Relaxed structures from a DFT study of SiMe4 adsorbed on Si(111), with one H on each top Si atom

They can include metastable forms and reference structures, such as a clean host or a free molecule. Learned potentials proposed many of the starting structures, and made any amorphous part.

A slab (C4H30Si55), relaxed in r2SCAN+rVV10 with the first 27 atoms held:
89
Lattice="11.531 0 0 -5.7655 9.9862 0 0 0 31" pbc="T T F"
H 1.922 1.11 5
H 5.766 1.11 5
H 9.609 1.11 5
H 0 4.438 5
H 3.844 4.438 5
H 7.687 4.438 5
H -1.922 7.767 5
H 1.922 7.767 5
H 5.766 7.767 5
Si 1.922 1.11 6.496
Si 5.766 1.11 6.496
Si 9.609 1.11 6.496
Si 0 4.438 6.496
Si 3.844 4.438 6.496
Si 7.687 4.438 6.496
Si -1.922 7.767 6.496
Si 1.922 7.767 6.496
Si 5.766 7.767 6.496
Si 0 0 7.28
Si 3.844 0 7.28
Si 7.687 0 7.28
Si -1.922 3.329 7.28
Si 1.922 3.329 7.28
Si 5.766 3.329 7.28
Si -3.844 6.657 7.28
Si 0 6.657 7.28
Si 3.844 6.657 7.28
Si 7.688 0 9.631
Si -1.923 3.329 9.629
Si 1.922 3.329 9.625
Si 5.767 3.329 9.629
Si -3.843 6.657 9.629
Si 0 6.658 9.629
Si 3.845 6.658 9.629
Si -5.765 9.985 9.629
Si -1.922 9.985 9.629
Si 0.002 2.22 10.41
Si 3.843 2.22 10.41
Si 7.688 2.219 10.419
Si -1.921 5.548 10.418
Si 1.923 5.546 10.41
Si 5.767 5.548 10.418
Si -3.843 8.876 10.417
Si 0.001 8.876 10.419
Si 3.844 8.876 10.419
Si 0.005 2.221 12.758
Si 3.841 2.221 12.758
Si 7.688 2.22 12.773
Si -1.921 5.548 12.77
Si 1.923 5.543 12.758
Si 5.767 5.548 12.77
Si -3.843 8.875 12.769
Si 0 8.875 12.773
Si 3.846 8.875 12.773
Si 1.923 1.11 13.526
Si 5.76 1.113 13.523
Si 9.618 1.113 13.523
Si 0.002 4.437 13.527
Si 3.845 4.437 13.527
Si 7.689 4.439 13.535
Si -1.921 7.766 13.535
Si 1.923 7.758 13.523
Si 5.768 7.766 13.535
H 1.923 1.115 15.022
H 5.733 1.128 15.016
H 9.644 1.128 15.016
H 0.007 4.434 15.023
H 3.84 4.434 15.023
H 7.689 4.441 15.031
H 1.923 7.727 15.016
H -1.923 7.765 15.031
H 5.77 7.765 15.031
H 7.682 1.822 16.33
H 0.355 9.08 16.347
H 3.495 9.079 16.334
C 7.691 1.78 17.421
C 0.397 9.108 17.438
C 3.464 9.112 17.425
H 6.811 2.323 17.777
H 8.577 2.323 17.762
H 0.371 8.074 17.793
H 3.498 8.081 17.786
H -0.513 9.602 17.789
H 4.375 9.613 17.764
Si 7.697 0.012 18.044
C 7.712 0.022 19.917
H 6.836 0.535 20.32
H 8.599 0.531 20.302
H 1.949 8.992 20.32

A slab (C4H30Si55), relaxed in r2SCAN+rVV10 with the first 27 atoms held:
89
Lattice="11.531 0 0 -5.7655 9.9862 0 0 0 31" pbc="T T F"
H 1.922 1.11 5
H 5.766 1.11 5
H 9.609 1.11 5
H 0 4.438 5
H 3.844 4.438 5
H 7.687 4.438 5
H -1.922 7.767 5
H 1.922 7.767 5
H 5.766 7.767 5
Si 1.922 1.11 6.496
Si 5.766 1.11 6.496
Si 9.609 1.11 6.496
Si 0 4.438 6.496
Si 3.844 4.438 6.496
Si 7.687 4.438 6.496
Si -1.922 7.767 6.496
Si 1.922 7.767 6.496
Si 5.766 7.767 6.496
Si 0 0 7.28
Si 3.844 0 7.28
Si 7.687 0 7.28
Si -1.922 3.329 7.28
Si 1.922 3.329 7.28
Si 5.766 3.329 7.28
Si -3.844 6.657 7.28
Si 0 6.657 7.28
Si 3.844 6.657 7.28
Si 3.844 0.001 9.627
Si -1.921 3.329 9.629
Si 1.923 3.328 9.628
Si 5.765 3.328 9.627
Si -3.843 6.657 9.629
Si 0 6.657 9.629
Si 3.844 6.659 9.631
Si 1.924 9.985 9.631
Si 5.764 9.985 9.631
Si 0.002 2.218 10.414
Si 3.845 2.218 10.416
Si 7.687 2.219 10.413
Si -1.921 5.547 10.417
Si 1.923 5.546 10.414
Si 5.766 5.546 10.413
Si -3.841 8.877 10.412
Si 0 8.877 10.413
Si 3.845 8.876 10.429
Si 0.004 2.219 12.764
Si 3.845 2.218 12.768
Si 7.686 2.219 12.763
Si -1.92 5.547 12.769
Si 1.924 5.543 12.764
Si 5.767 5.543 12.763
Si -3.839 8.877 12.762
Si -0.001 8.877 12.762
Si 3.846 8.875 12.789
Si 1.924 1.108 13.531
Si 5.767 1.108 13.531
Si 9.611 1.119 13.526
Si 0.003 4.436 13.529
Si 3.846 4.437 13.531
Si 7.688 4.436 13.528
Si -1.92 7.767 13.528
Si 1.914 7.76 13.525
Si 5.778 7.76 13.525
H 1.923 1.106 15.027
H 5.769 1.107 15.026
H 9.608 1.155 15.019
H 0.006 4.435 15.025
H 3.847 4.437 15.027
H 7.685 4.434 15.024
H 1.88 7.743 15.018
H 5.815 7.739 15.017
H -1.92 7.771 15.024
H 3.847 7.045 16.297
H 5.417 9.777 16.318
H 2.287 9.767 16.369
C 3.874 7.07 17.388
C 5.402 9.729 17.409
C 2.338 9.722 17.459
H 4.768 6.526 17.707
H -5.211 9.228 17.727
H -0.329 0.77 17.783
H 8.077 0.764 17.831
H 3.003 6.518 17.75
H 1.433 9.219 17.809
Si 3.882 8.829 18.035
C 3.916 8.794 19.907
H 3.043 8.276 20.311
H 4.806 8.277 20.276
H 3.925 9.803 20.324

A slab (C4H30Si55), relaxed in r2SCAN+rVV10 with the first 27 atoms held:
89
Lattice="11.531 0 0 -5.7655 9.9862 0 0 0 31" pbc="T T F"
H 1.922 1.11 5
H 5.766 1.11 5
H 9.609 1.11 5
H 0 4.438 5
H 3.844 4.438 5
H 7.687 4.438 5
H -1.922 7.767 5
H 1.922 7.767 5
H 5.766 7.767 5
Si 1.922 1.11 6.496
Si 5.766 1.11 6.496
Si 9.609 1.11 6.496
Si 0 4.438 6.496
Si 3.844 4.438 6.496
Si 7.687 4.438 6.496
Si -1.922 7.767 6.496
Si 1.922 7.767 6.496
Si 5.766 7.767 6.496
Si 0 0 7.28
Si 3.844 0 7.28
Si 7.687 0 7.28
Si -1.922 3.329 7.28
Si 1.922 3.329 7.28
Si 5.766 3.329 7.28
Si -3.844 6.657 7.28
Si 0 6.657 7.28
Si 3.844 6.657 7.28
Si 0.001 0 9.629
Si 3.846 0.001 9.629
Si 7.687 0.001 9.628
Si -1.921 3.329 9.629
Si 1.923 3.329 9.629
Si 5.766 3.327 9.628
Si -3.843 6.657 9.629
Si 0.001 6.657 9.629
Si 3.844 6.657 9.629
Si 0.001 2.219 10.416
Si 3.845 2.219 10.418
Si 7.689 2.219 10.418
Si -1.92 5.548 10.416
Si 1.923 5.548 10.417
Si 5.767 5.545 10.413
Si -3.84 8.878 10.414
Si 0.001 8.876 10.418
Si 3.843 8.878 10.413
Si 0.002 2.219 12.767
Si 3.846 2.219 12.77
Si 7.689 2.219 12.77
Si -1.92 5.548 12.768
Si 1.924 5.548 12.769
Si 5.767 5.543 12.764
Si -3.837 8.879 12.765
Si 0.002 8.877 12.77
Si 3.842 8.879 12.763
Si 1.924 1.11 13.532
Si 5.768 1.109 13.533
Si 9.612 1.11 13.531
Si 0.002 4.438 13.53
Si 3.845 4.438 13.532
Si 7.691 4.438 13.532
Si -1.918 7.765 13.532
Si 1.925 7.766 13.532
Si 5.767 7.766 13.504
H 1.922 1.111 15.027
H 5.768 1.109 15.029
H 9.614 1.11 15.027
H 0.002 4.438 15.026
H 3.847 4.44 15.028
H 7.691 4.44 15.028
H -1.917 7.763 15.027
H 1.928 7.767 15.028
H 5.763 7.765 14.995
H -4.118 8.682 16.423
H 5.785 5.97 16.512
H 4.254 8.737 16.517
C -4.128 8.668 17.515
C 5.817 6.041 17.602
C 4.334 8.729 17.607
H -3.22 8.158 17.846
H 6.698 5.489 17.941
H -4.068 9.704 17.858
H 4.339 9.769 17.945
H 4.935 5.525 17.991
H 3.429 8.259 17.999
Si 5.87 7.822 18.185
C 5.929 7.852 20.057
H 6.815 7.335 20.434
H 5.958 8.876 20.437
H 5.053 7.364 20.491
